Relaxed crystal structures

La2NbO5 (P4mm), relaxed in r2SCAN:
{"group": "P4mm", "cell": {"a": 4.029, "c": 8.926}, "sites": [["La", "1a", 0, 0, 0], ["La", "1b", 0.5, 0.5, 0.2823], ["Nb", "1a", 0, 0, 0.5283], ["O", "1a", 0, 0, 0.7296], ["O", "2c", 0.5, 0, 0.1228], ["O", "2c", 0.5, 0, 0.4683]]}

La2NbO5 (C2/m), relaxed in r2SCAN:
{"group": "I2/m", "cell": {"a": 9.277, "b": 6.082, "c": 8.845, "beta": 92.23}, "sites": [["La", "4i", 0.1274, 0, 0.1758], ["La", "4i", 0.1767, 0.5, 0.9106], ["Nb", "4h", 0.5, 0.2201, 0], ["O", "4g", 0, 0.2502, 0], ["O", "8j", 0.3128, 0.259, 0.0961], ["O", "4i", 0.5849, 0, 0.1576], ["O", "4i", 0.5697, 0.5, 0.1451]]}

La2NbO5 (P21/c), relaxed in r2SCAN:
{"group": "P2_1/c", "cell": {"a": 9.181, "b": 5.923, "c": 8.184, "beta": 100.9}, "sites": [["La", "4e", 0.1722, 0.7581, 0.5354], ["La", "4e", 0.5366, 0.7569, 0.3742], ["Nb", "4e", 0.1553, 0.2587, 0.2893], ["O", "4e", 0.3263, 0.454, 0.3801], ["O", "4e", 0.273, 0.9761, 0.2707], ["O", "4e", 0.0332, 0.568, 0.2799], ["O", "4e", 0.1491, 0.32, 0.0391], ["O", "4e", 0.4204, 0.8523, 0.5999]]}

La2NbO5 (P42/m), relaxed in r2SCAN:
{"group": "P4_2/m", "cell": {"a": 9.053, "c": 6.107}, "sites": [["La", "4j", 0.1112, 0.1691, 0], ["La", "4j", 0.6799, 0.3856, 0], ["Nb", "4i", 0, 0.5, 0.7193], ["O", "2e", 0, 0, 0.25], ["O", "2f", 0.5, 0.5, 0.25], ["O", "8k", 0.3139, 0.1107, 0.2559], ["O", "4j", 0.5947, 0.1445, 0], ["O", "4j", 0.5731, 0.1372, 0.5]]}

La2NbO5 (C2/m), relaxed in r2SCAN:
{"group": "C2/m", "cell": {"a": 12.428, "b": 3.929, "c": 10.758, "beta": 108.39}, "sites": [["La", "4i", 0.126, 0.5, 0.4136], ["La", "4i", 0.3006, 0.5, 0.2043], ["Nb", "4i", 0.05, 0, 0.1281], ["O", "4i", 0.1223, 0, 0.9787], ["O", "4i", 0.2221, 0, 0.2522], ["O", "4i", 0.9994, 0, 0.2967], ["O", "4i", 0.0709, 0.5, 0.1545], ["O", "4i", 0.1814, 0, 0.5488]]}

La2NbO5 (P4/m), relaxed in r2SCAN:
{"group": "P4/m", "cell": {"a": 12.703, "c": 6.178}, "sites": [["La", "4j", 0.1103, 0.2184, 0], ["La", "4j", 0.3925, 0.294, 0], ["La", "4k", 0.2238, 0.3829, 0.5], ["La", "4k", 0.2732, 0.0925, 0.5], ["Nb", "4i", 0, 0.5, 0.2319], ["Nb", "2g", 0, 0, 0.2663], ["Nb", "2h", 0.5, 0.5, 0.2924], ["O", "8l", 0.2578, 0.2423, 0.2529], ["O", "8l", 0.0534, 0.3565, 0.2632], ["O", "4j", 0.1072, 0.5384, 0], ["O", "4k", 0.1018, 0.5367, 0.5], ["O", "8l", 0.956, 0.144, 0.2262], ["O", "8l", 0.4547, 0.6485, 0.2315]]}

La2NbO5 (I4/m), relaxed in r2SCAN:
{"group": "I4/m", "cell": {"a": 8.995, "c": 6.175}, "sites": [["La", "8h", 0.1122, 0.6745, 0], ["Nb", "4e", 0, 0, 0.2749], ["O", "4d", 0, 0.5, 0.25], ["O", "16i", 0.8096, 0.0935, 0.227]]}

La2NbO5 (C2/m), relaxed in r2SCAN:
{"group": "I2/m", "cell": {"a": 27.558, "b": 6.181, "c": 8.809, "beta": 92.49}, "sites": [["La", "4i", 0.1023, 0.5, 0.0997], ["La", "4i", 0.9648, 0.5, 0.3188], ["La", "4i", 0.4452, 0.5, 0.1113], ["La", "4i", 0.2215, 0.5, 0.9159], ["La", "4i", 0.2894, 0.5, 0.3271], ["La", "4i", 0.38, 0.5, 0.6695], ["Nb", "4g", 0, 0.2056, 0], ["Nb", "8j", 0.3342, 0.2349, -0.0048], ["O", "8j", 0.9373, 0.2712, 0.0995], ["O", "8j", 0.0356, 0.2735, 0.1972], ["O", "8j", 0.2697, 0.2657, 0.092], ["O", "8j", 0.3955, 0.2598, 0.9045], ["O", "4i", 0.3554, 0, 0.1458], ["O", "4i", 0.3064, 0, 0.8521], ["O", "4i", 0.3553, 0.5, 0.1392], ["O", "4i", 0.31, 0.5, 0.8539], ["O", "8j", 0.1653, 0.2488, 0.0047], ["O", "4h", 0.5, 0.2548, 0]]}

La2NbO5 (C2/m), no spin, relaxed in r2SCAN:
{"group": "I2/m", "cell": {"a": 27.651, "b": 6.171, "c": 8.789, "beta": 92.78}, "sites": [["La", "4i", 0.1035, 0.5, 0.0961], ["La", "4i", 0.9621, 0.5, 0.3194], ["La", "4i", 0.445, 0.5, 0.1068], ["La", "4i", 0.2212, 0.5, 0.9131], ["La", "4i", 0.2891, 0.5, 0.3286], ["La", "4i", 0.3819, 0.5, 0.6671], ["Nb", "4g", 0, 0.2074, 0], ["Nb", "8j", 0.334, 0.2403, 0.996], ["O", "8j", 0.9352, 0.2774, 0.1011], ["O", "8j", 0.0345, 0.2688, 0.192], ["O", "8j", 0.2701, 0.2672, 0.0915], ["O", "8j", 0.3958, 0.2627, 0.9072], ["O", "4i", 0.3555, 0, 0.1432], ["O", "4i", 0.3077, 0, 0.8538], ["O", "4i", 0.3561, 0.5, 0.1449], ["O", "4i", 0.3095, 0.5, 0.85], ["O", "8j", 0.166, 0.2503, 0.0057], ["O", "4h", 0.5, 0.2555, 0]]}

La2NbO5 (Cm), relaxed in r2SCAN:
{"group": "Cm", "cell": {"a": 12.387, "b": 6.022, "c": 6.813, "beta": 94.39}, "sites": [["La", "2a", 0.1516, 0, 0.055], ["La", "2a", 0.842, 0, 0.9624], ["La", "2a", 0.0442, 0.5, 0.7622], ["La", "2a", 0.9577, 0.5, 0.2562], ["Nb", "4b", 0.2469, 0.2302, 0.5117], ["O", "4b", -0.0035, 0.2507, 0.0077], ["O", "4b", 0.2001, 0.2492, 0.7905], ["O", "4b", 0.294, 0.2415, 0.2353], ["O", "2a", 0.1318, 0, 0.4046], ["O", "2a", 0.1319, 0.5, 0.4537], ["O", "2a", 0.374, 0, 0.5679], ["O", "2a", 0.3445, 0.5, 0.6076]]}

La2ZrO5 (C2/m), relaxed in r2SCAN:
{"group": "I2/m", "cell": {"a": 9.485, "b": 6.355, "c": 8.621, "beta": 94.93}, "sites": [["La", "4i", 0.1421, 0, 0.1688], ["La", "4i", 0.1673, 0.5, 0.9126], ["Zr", "4h", 0.5, 0.246, 0], ["O", "4g", 0, 0.254, 0], ["O", "8j", 0.3059, 0.27, 0.0957], ["O", "4i", 0.5736, 0, 0.1453], ["O", "4i", 0.5722, 0.5, 0.1518]]}

La2ZrO5 (P21/c), relaxed in r2SCAN:
{"group": "P2_1/c", "cell": {"a": 9.438, "b": 5.971, "c": 8.245, "beta": 101.66}, "sites": [["La", "4e", 0.1842, 0.7564, 0.535], ["La", "4e", 0.533, 0.7533, 0.3766], ["Zr", "4e", 0.1537, 0.259, 0.2883], ["O", "4e", 0.3311, 0.4599, 0.3863], ["O", "4e", 0.2754, 0.9826, 0.2647], ["O", "4e", 0.042, 0.5787, 0.2841], ["O", "4e", 0.1504, 0.3309, 0.0357], ["O", "4e", 0.4228, 0.8578, 0.6005]]}

La2NbO5 (C2/m), relaxed in r2SCAN:
{"group": "I2/m", "cell": {"a": 9.211, "b": 6.138, "c": 26.466, "beta": 92.32}, "sites": [["La", "4i", 0.3188, 0.5, 0.0304], ["La", "4i", 0.8872, 0.5, 0.108], ["La", "4i", 0.3286, 0.5, 0.3683], ["La", "4i", 0.6714, 0.5, 0.3024], ["La", "4i", 0.8666, 0.5, 0.443], ["La", "4i", 0.1334, 0.5, 0.2255], ["Nb", "4g", 0, 0.219, 0], ["Nb", "8j", -0.003, 0.2295, 0.3342], ["O", "8j", 0.8107, 0.2709, 0.0335], ["O", "8j", 0.103, 0.2671, 0.0644], ["O", "8j", 0.8076, 0.2609, 0.3645], ["O", "8j", 0.1854, 0.262, 0.3025], ["O", "4i", 0.0729, 0, 0.3846], ["O", "4i", 0.9186, 0, 0.2837], ["O", "4i", 0.0664, 0.5, 0.3821], ["O", "4i", 0.9297, 0.5, 0.2855], ["O", "8j", 0.4989, 0.2515, 0.3302], ["O", "4h", 0.5, 0.2498, 0]]}
